Relaxed structures from a DFT study of the reaction Si-O + HF → Si-F + H-O of one molecule with one Si-O bond in amorphous SiO2 of ordinary density, built by bond switching

They can include metastable forms, forms that only their symmetry keeps from distorting, and reference structures, such as a clean host or a free molecule. Many lattices were held, and may come from another functional. Learned potentials proposed many of the starting structures, and made any amorphous part.

A cell of the film after the reaction (1 F, 1 H, 72 O and 36 Si atoms), relaxed in r2SCAN+rVV10:
110
Lattice="11.4902 0.0023 0.0494 0.0017 11.7105 0.0344 0.0495 0.0341 11.5699" pbc="T T T"
Si 6.146 7.703 0.137
O 2.527 5.732 0.162
O 0.693 7.561 0.214
O 4.918 4.217 0.297
Si 1.272 1.995 0.399
Si 4.332 2.7 0.38
O 2.738 2.679 0.591
O 1.413 0.472 0.948
O 5.185 6.767 1.022
O 7.207 8.48 1.042
Si 8.13 4.215 1.088
O 0.202 2.897 1.232
Si 1.52 6.509 1.176
Si 6.807 1.52 1.401
O 7.919 2.678 1.482
O 9.63 4.652 1.473
Si 5.362 5.245 1.484
O 5.242 2.01 1.569
O 6.944 5.044 1.837
O 0.579 5.423 1.924
Si 11.051 4.165 2.086
O 9.338 9.373 2.086
O 2.4 7.354 2.253
Si 1.404 11.457 2.427
Si 7.866 8.793 2.463
O 2.248 10.061 2.513
O 7.195 0.559 2.611
O 4.379 5.034 2.716
O 11.336 11.056 2.745
O 0.215 8.438 2.812
Si 10.627 9.617 3.01
Si 1.804 8.597 3.103
O 2.003 0.822 3.431
O 7.892 7.462 3.375
O 7.051 9.851 3.366
O 10.738 3.731 3.625
O 2.976 3.251 3.948
Si 7.188 11.344 3.959
Si 4.08 4.421 4.158
O 8.186 3.578 4.486
O 10.167 9.563 4.546
Si 2.471 1.854 4.576
O 2.071 8.482 4.7
O 5.509 3.936 4.755
O 8.542 11.536 4.85
Si 9.757 3.495 4.903
Si 8.163 7.119 4.925
O 5.903 11.671 4.864
O 9.76 6.814 4.986
O 3.381 5.567 5.06
O 3.483 10.525 5.204
O 3.747 1.346 5.418
Si 6.978 4.259 5.352
O 7.253 5.856 5.369
O 0.735 5.874 5.488
Si 9.836 10.79 5.525
O 1.219 2.071 5.567
O 10.059 2.105 5.639
Si 4.515 11.667 5.672
O 11.197 11.622 5.79
O 7.804 8.334 5.937
Si 2.948 9.154 5.891
Si 10.697 6.02 6.029
O 10.065 4.544 6.099
F 4.295 8.335 6.059
Si 2.201 5.65 6.15
Si 11.382 1.436 6.267
O 7.051 3.631 6.842
O 9.523 10.12 6.949
O 2.223 4.286 7.033
O 2.49 6.922 7.109
Si 8.231 9.204 7.237
O 4.791 11.461 7.247
O 2.157 9.553 7.265
O 10.592 6.727 7.488
O 7.112 10.296 7.572
O 4.61 3.289 7.682
O 11.466 1.564 7.888
H 1.899 6.953 7.887
Si 6.149 3.395 8.156
Si 3.097 3.53 8.166
Si 5.684 10.551 8.229
O 2.471 2.081 8.444
O 8.596 8.244 8.471
O 5.069 9.074 8.47
Si 9.53 6.948 8.698
O 8.567 5.673 8.837
Si 1.758 9.876 8.815
Si 1.15 1.309 8.944
O 6.676 2.061 8.934
O 1.433 11.432 9.011
O 6.216 4.671 9.15
O 0.51 8.978 9.358
O 3.075 4.449 9.507
O 1.402 6.507 9.519
O 5.777 11.368 9.612
O 3.957 6.965 9.748
Si 4.28 8.556 9.773
O 2.94 9.449 9.846
Si 7.407 5.413 9.933
Si 6.059 1.14 10.128
Si 2.803 5.897 10.135
O 10.351 7.111 10.079
Si 0.38 7.597 10.206
O 0.817 1.895 10.425
O 4.694 1.909 10.588
O 6.936 6.815 10.592
O 5.233 8.841 11.039
O 7.999 4.436 11.067
O 6.973 0.951 11.459

A cell of the film after the gas was taken out (72 O and 36 Si atoms), relaxed in r2SCAN+rVV10:
108
Lattice="11.4902 0.0023 0.0494 0.0017 11.7105 0.0344 0.0495 0.0341 11.5699" pbc="T T T"
O 4.914 4.16 0.246
O 2.525 5.822 0.215
Si 6.007 7.613 0.239
O 0.697 7.653 0.265
Si 1.212 2.057 0.365
Si 4.284 2.664 0.396
O 2.696 2.668 0.641
O 1.247 0.502 0.84
O 5.046 6.673 1.133
O 0.155 2.98 1.187
Si 8.096 4.191 1.157
Si 1.509 6.595 1.221
O 7.031 8.393 1.175
Si 6.759 1.508 1.459
Si 5.291 5.131 1.501
O 5.194 1.995 1.597
O 7.884 2.656 1.577
O 9.575 4.673 1.57
O 6.88 5.014 1.863
O 0.55 5.496 1.932
Si 11.042 4.226 2.098
O 9.224 9.255 2.073
O 2.358 7.445 2.33
Si 1.194 11.511 2.325
Si 7.769 8.712 2.548
O 2.113 10.168 2.485
O 11.14 11.053 2.612
O 7.099 0.528 2.671
O 4.308 4.683 2.676
O 0.133 8.469 2.822
Si 10.499 9.606 2.975
Si 1.709 8.708 3.115
O 1.666 0.953 3.311
O 7.013 9.812 3.446
O 7.837 7.411 3.506
O 10.832 3.781 3.65
Si 7.106 11.312 4.018
O 3.337 2.8 4.244
Si 4.143 4.193 4.192
O 10.046 9.607 4.516
Si 2.389 1.558 4.614
O 8.306 3.751 4.57
O 1.931 8.739 4.71
O 5.628 4.007 4.795
O 3.276 5.353 4.894
O 5.785 11.579 4.899
O 8.439 11.564 4.926
Si 9.878 3.596 4.953
O 9.782 6.861 5.089
Si 8.18 7.144 5.06
O 3.241 0.381 5.296
Si 7.062 4.306 5.464
Si 9.766 10.815 5.531
O 1.241 2.048 5.641
O 7.303 5.9 5.613
O 10.072 2.174 5.66
O 0.842 6.218 5.673
O 4.119 9.619 5.691
O 11.135 11.65 5.73
Si 4.493 11.201 5.775
O 7.803 8.384 6.03
O 10.322 4.602 6.142
Si 2.37 5.885 6.11
Si 10.778 6.146 6.143
Si 2.766 8.815 6.099
Si 11.356 1.435 6.28
O 3.03 7.291 6.603
O 7.077 3.569 6.907
O 9.524 10.155 6.979
O 2.363 4.71 7.215
Si 8.232 9.258 7.325
O 1.986 9.59 7.305
O 4.776 11.486 7.344
O 10.539 6.809 7.596
O 7.105 10.345 7.649
O 4.588 3.338 7.715
O 11.403 1.508 7.9
Si 6.133 3.36 8.2
Si 3.091 3.67 8.221
O 2.363 2.244 8.317
Si 5.666 10.544 8.309
O 5.063 9.044 8.483
O 8.567 8.317 8.582
Si 9.491 7.01 8.812
Si 1.139 1.38 8.918
O 8.532 5.731 8.941
Si 1.702 9.931 8.878
O 6.604 2.005 8.975
O 1.505 11.517 9.061
O 6.228 4.625 9.198
O 0.45 9.078 9.471
O 1.351 6.549 9.571
O 3.038 4.43 9.655
O 3.913 6.935 9.687
O 5.751 11.305 9.72
Si 4.237 8.52 9.77
O 2.921 9.445 9.835
Si 7.382 5.379 10.019
Si 6.008 1.099 10.188
Si 2.736 5.926 10.17
O 10.32 7.173 10.184
Si 0.361 7.655 10.26
O 0.813 2.021 10.374
O 4.616 1.829 10.624
O 6.839 6.732 10.72
O 8.003 4.386 11.127
O 5.132 8.75 11.089
O 6.943 0.961 11.511
